Relaxed structures: P6/mmm YB2(10-11) on I4/mmm Na2HgO2(110)

6 cells of YB2(10-11) on 3 of Na2HgO2(110), with [1-210] along [3-3-1]; the film is strained by +3.4% and −3.7% in the plane and +0.3% along its normal. The learned potential PET-MAD placed the film on the substrate, for up to three pairs of terminations. DFT then relaxed up to 6 Å on each side of the interface, with the rest of the substrate held and the rest of the film rigid, and the same atoms of each slab alone.

The interface (72 B, 24 Hg, 48 Na, 48 O and 36 Y atoms), relaxed in r2SCAN+rVV10:
228
Lattice="-7.1043 -6.656 0 7.1043 -6.656 0 0 0 44.8" pbc="T T F"
O -4.734 -8.633 6.732
O 0.002 -8.633 6.732
O 4.738 -8.633 6.732
Hg -4.729 -6.657 6.668
Hg 0.007 -6.657 6.668
Hg 4.744 -6.657 6.668
O -4.737 -4.682 6.729
O 0 -4.682 6.729
O 4.736 -4.682 6.729
Na 0 -10.914 6.782
Na -2.365 -9.057 6.786
Na 2.371 -9.057 6.786
Na -2.368 -4.258 6.782
Na 2.368 -4.258 6.782
Na 0.003 -2.401 6.786
O -0.001 -11.328 9.136
Na -2.368 -10.963 9.136
Na 2.368 -10.963 9.136
Na 0.001 -9.006 9.136
O -2.367 -8.642 9.141
O 2.369 -8.642 9.141
Hg -7.101 -6.657 9.134
Hg -2.365 -6.657 9.134
Hg 2.371 -6.657 9.134
O -2.369 -4.672 9.136
O 2.367 -4.672 9.136
Na 0 -4.307 9.136
Na -2.367 -2.35 9.136
Na 2.369 -2.35 9.136
O 0.001 -1.986 9.141
Na 0 -10.947 11.512
Na -2.368 -9.021 11.512
Na 2.368 -9.021 11.512
O -4.736 -8.651 11.512
O 0 -8.651 11.512
O 4.736 -8.651 11.512
Hg -4.736 -6.656 11.512
Hg 0 -6.656 11.512
Hg 4.736 -6.656 11.512
O -4.736 -4.661 11.512
O 0 -4.661 11.512
O 4.736 -4.661 11.512
Na -2.368 -4.291 11.512
Na 2.368 -4.291 11.512
Na 0 -2.365 11.512
O 0 -11.317 13.88
Na -2.368 -10.947 13.88
Na 2.368 -10.947 13.88
Na 0 -9.021 13.88
O -2.368 -8.651 13.88
O 2.368 -8.651 13.88
Hg -2.368 -6.656 13.88
Hg 2.368 -6.656 13.88
O -2.368 -4.661 13.88
O 2.368 -4.661 13.88
Na 0 -4.291 13.88
Na -2.368 -2.365 13.88
Na 2.368 -2.365 13.88
O 0 -1.995 13.88
Hg 0 0 13.88
Na 0 -10.947 16.248
Na -2.368 -9.021 16.248
Na 2.368 -9.021 16.248
O -4.736 -8.651 16.248
O 0 -8.651 16.248
O 4.736 -8.651 16.248
Hg -4.736 -6.656 16.248
Hg 0 -6.656 16.248
Hg 4.736 -6.656 16.248
O -4.736 -4.661 16.248
O 0 -4.661 16.248
O 4.736 -4.661 16.248
Na -2.368 -4.291 16.248
Na 2.368 -4.291 16.248
Na 0 -2.365 16.248
O 0 -11.317 18.617
Na -2.368 -10.947 18.617
Na 2.368 -10.947 18.617
Na 0 -9.021 18.617
O -2.368 -8.651 18.617
O 2.368 -8.651 18.617
Hg -2.368 -6.656 18.617
Hg 2.368 -6.656 18.617
O -2.368 -4.661 18.617
O 2.368 -4.661 18.617
Na 0 -4.291 18.617
Na -2.368 -2.365 18.617
Na 2.368 -2.365 18.617
O 0 -1.995 18.617
Hg 0 0 18.617
Na -0.012 -2.345 20.85
Na -0.02 -10.963 20.882
Na 2.314 -4.364 20.928
Na -2.345 -4.322 20.86
Na -2.361 -8.989 20.966
O 4.808 -8.642 20.973
Hg 4.718 -6.617 21.048
O -4.703 -4.716 20.955
Na 2.414 -8.986 21.098
Hg -4.757 -6.718 21.051
O 4.653 -4.599 21.122
O -4.816 -8.716 21.253
O 0.006 -8.718 21.305
Hg 0.05 -6.689 21.328
O -0.038 -4.639 21.285
Na 4.836 -8.592 23.217
Na -4.498 -4.709 23.195
Hg -0.303 -12.514 23.506
Hg -2.251 -6.835 23.528
Na 4.107 -4.702 23.461
Na -5.062 -8.549 23.597
Na 0.183 -4.383 23.56
Na 0.383 -9.301 23.69
O 2.857 -9.326 23.833
Hg 2.098 -7.028 23.823
O 2.336 -3.925 24.658
O -1.351 -2.839 25.111
O -1.465 -9.487 25.167
O -6.119 -7.341 25.217
O -3.895 -5.122 25.276
Y 3.53 -9.675 25.855
B -0.724 -10.201 26.177
Y -3.504 -9.8 26.24
B -3.086 -5.83 26.202
B -0.732 -3.542 26.22
B -5.48 -7.99 26.323
B 1.61 -7.895 26.34
Y 6.055 -7.585 26.329
Y 1.338 -5.266 26.263
Y 1.256 -12.029 26.374
Y -1.097 -7.571 26.371
B 4.148 -5.861 26.419
B -1.478 -5.028 26.846
B -1.497 -11.698 26.866
B 0.859 -9.418 26.863
B -3.855 -7.275 26.938
B 3.197 -7.21 26.857
B 0.801 -2.771 27.012
B 1.709 -10.235 28.349
B -0.635 -12.496 28.365
B 4.084 -8.051 28.358
B -3.028 -8.046 28.374
B -0.671 -5.8 28.355
B 1.673 -3.596 28.378
Y -1.064 -9.872 28.792
Y -5.793 -7.645 28.827
Y 1.265 -7.617 28.797
Y -3.429 -5.406 28.768
Y 3.629 -5.404 28.807
Y -1.11 -3.214 28.781
B 0.937 -11.716 29.109
B -3.801 -9.506 29.132
B 3.259 -9.487 29.104
B -1.437 -7.292 29.107
B 5.658 -7.286 29.117
B 0.913 -5.061 29.122
B -2.984 -10.3 30.675
B -0.611 -8.087 30.676
B -5.342 -5.857 30.678
B 1.746 -5.862 30.686
B -2.984 -3.642 30.677
B -0.623 -1.427 30.668
Y -0.998 -12.152 31.044
Y 1.37 -9.933 31.044
Y -3.366 -7.714 31.044
Y 3.738 -7.714 31.044
Y -0.998 -5.496 31.044
Y 1.37 -3.277 31.044
B -1.382 -9.563 31.423
B -6.118 -7.344 31.423
B 0.986 -7.344 31.423
B -3.75 -5.125 31.423
B 3.354 -5.125 31.423
B -1.382 -2.907 31.423
B -0.542 -10.371 32.966
B -5.278 -8.152 32.966
B 1.826 -8.152 32.966
B -2.91 -5.934 32.966
B 4.194 -5.934 32.966
B -0.542 -3.715 32.966
Y -3.295 -10 33.346
Y -0.926 -7.781 33.346
Y -5.663 -5.563 33.346
Y 1.442 -5.563 33.346
Y -3.294 -3.344 33.346
Y -0.926 -1.125 33.346
B -1.315 -11.853 33.713
B 1.053 -9.634 33.713
B -3.683 -7.416 33.713
B 3.421 -7.416 33.713
B -1.315 -5.197 33.713
B 1.053 -2.978 33.713
B -0.483 -12.663 35.308
B 1.885 -10.444 35.308
B -2.851 -8.226 35.308
B 4.253 -8.226 35.308
B -0.483 -6.007 35.308
B 1.885 -3.788 35.308
Y -0.848 -10.08 35.596
Y -5.584 -7.861 35.596
Y 1.52 -7.861 35.596
Y -3.216 -5.642 35.596
Y 3.888 -5.642 35.596
Y -0.848 -3.424 35.596
B 1.08 -11.902 36.019
B -3.656 -9.683 36.019
B 3.448 -9.683 36.019
B -1.288 -7.464 36.019
B 5.817 -7.465 36.019
B 1.08 -5.246 36.019
B -2.722 -10.565 37.604
B -0.354 -8.346 37.604
B -5.09 -6.128 37.604
B 2.014 -6.128 37.604
B -2.722 -3.909 37.604
B -0.354 -1.69 37.604
Y -0.757 -12.435 38.078
Y 1.611 -10.216 38.078
B -1.157 -9.826 38.05
Y -3.125 -7.997 38.078
Y 3.979 -7.997 38.078
B -5.893 -7.607 38.05
B 1.211 -7.607 38.05
Y -0.757 -5.779 38.078
B -3.525 -5.388 38.05
B 3.579 -5.388 38.05
Y 1.611 -3.56 38.078
B -1.157 -3.17 38.05

The strained slab of P6/mmm YB2(10-11) alone (72 B and 36 Y atoms), relaxed in r2SCAN+rVV10:
108
Lattice="-7.1043 -6.656 0 7.1043 -6.656 0 0 0 25.6" pbc="T T F"
Y 1.236 -11.995 6.956
B -0.739 -10.174 6.986
Y -3.5 -9.777 6.956
Y 3.604 -9.777 6.956
B -5.475 -7.955 6.986
B 1.629 -7.955 6.986
Y -1.132 -7.558 6.956
Y 5.973 -7.558 6.956
B -3.107 -5.736 6.986
B 3.997 -5.736 6.986
Y 1.236 -5.34 6.956
B -0.739 -3.518 6.986
B -1.546 -11.648 7.451
B 0.822 -9.43 7.451
B -3.914 -7.211 7.451
B 3.19 -7.211 7.451
B -1.546 -4.992 7.451
B 0.822 -2.774 7.451
B -0.628 -12.509 8.982
B 1.74 -10.29 8.982
B -2.997 -8.072 8.982
B 4.107 -8.072 8.982
B -0.628 -5.853 8.982
B 1.74 -3.634 8.982
Y -1.085 -9.872 9.408
Y -5.822 -7.653 9.408
Y 1.283 -7.653 9.408
Y -3.453 -5.435 9.408
Y 3.651 -5.435 9.408
Y -1.085 -3.216 9.408
B 0.93 -11.741 9.714
B -3.807 -9.523 9.715
B 3.298 -9.523 9.715
B -1.439 -7.304 9.714
B 5.665 -7.304 9.715
B 0.93 -5.085 9.714
B -2.983 -10.315 11.285
B -0.615 -8.096 11.285
B -5.352 -5.877 11.285
B 1.753 -5.877 11.285
B -2.983 -3.659 11.285
B -0.615 -1.44 11.285
Y -1.004 -12.163 11.652
Y 1.364 -9.944 11.652
Y -3.372 -7.725 11.652
Y 3.732 -7.725 11.652
Y -1.004 -5.507 11.652
Y 1.364 -3.288 11.652
B -1.388 -9.574 12.031
B -6.124 -7.355 12.031
B 0.98 -7.355 12.031
B -3.756 -5.136 12.031
B 3.348 -5.136 12.031
B -1.388 -2.918 12.031
B -0.548 -10.382 13.574
B -5.284 -8.163 13.574
B 1.82 -8.163 13.574
B -2.916 -5.945 13.574
B 4.188 -5.945 13.574
B -0.548 -3.726 13.574
Y -3.301 -10.011 13.954
Y -0.933 -7.792 13.954
Y -5.669 -5.574 13.954
Y 1.435 -5.574 13.954
Y -3.301 -3.355 13.954
Y -0.933 -1.136 13.954
B -1.321 -11.864 14.321
B 1.047 -9.645 14.321
B -3.689 -7.427 14.321
B 3.415 -7.427 14.321
B -1.321 -5.208 14.321
B 1.047 -2.989 14.321
B -0.49 -12.674 15.916
B 1.879 -10.455 15.916
B -2.858 -8.237 15.916
B 4.247 -8.237 15.916
B -0.489 -6.018 15.916
B 1.879 -3.799 15.916
Y -0.855 -10.091 16.204
Y -5.591 -7.872 16.204
Y 1.514 -7.872 16.204
Y -3.223 -5.653 16.204
Y 3.882 -5.653 16.204
Y -0.854 -3.435 16.204
B 1.074 -11.913 16.627
B -3.662 -9.694 16.627
B 3.442 -9.694 16.627
B -1.294 -7.475 16.627
B 5.81 -7.476 16.627
B 1.074 -5.257 16.627
B -2.728 -10.576 18.212
B -0.36 -8.357 18.212
B -5.096 -6.139 18.212
B 2.008 -6.139 18.212
B -2.728 -3.92 18.212
B -0.36 -1.701 18.212
Y -0.764 -12.446 18.686
Y 1.605 -10.227 18.686
B -1.163 -9.837 18.659
Y -3.132 -8.008 18.686
Y 3.973 -8.008 18.686
B -5.899 -7.618 18.659
B 1.205 -7.618 18.659
Y -0.764 -5.79 18.686
B -3.531 -5.399 18.659
B 3.573 -5.399 18.659
Y 1.604 -3.571 18.686
B -1.163 -3.181 18.659
